Relaxed surfaces of Zr2NbGe2 (Cmmm)

Miller indices refer to the conventional cell with roughly a = 3.9 Å, b = 25.0 Å, c = 3.8 Å. A slab's termination, or an adsorbate's site, needn't be the most stable one. Unless it was free, the lattice is the bulk crystal's, which may come from another functional.

A (010) slab (4 Ge, 2 Nb and 4 Zr atoms), relaxed in r2SCAN:
10
Lattice="3.8626 0 0 0 3.8532 0 0 0 25.7755" pbc="T T F"
Ge 1.931 0 7.526
Zr 0 1.927 8.02
Zr 1.931 0 10.301
Ge 0 1.927 10.841
Nb 0 0 12.888
Nb 1.931 1.927 12.888
Ge 0 1.927 14.934
Zr 1.931 0 15.475
Zr 0 1.927 17.755
Ge 1.931 0 18.25
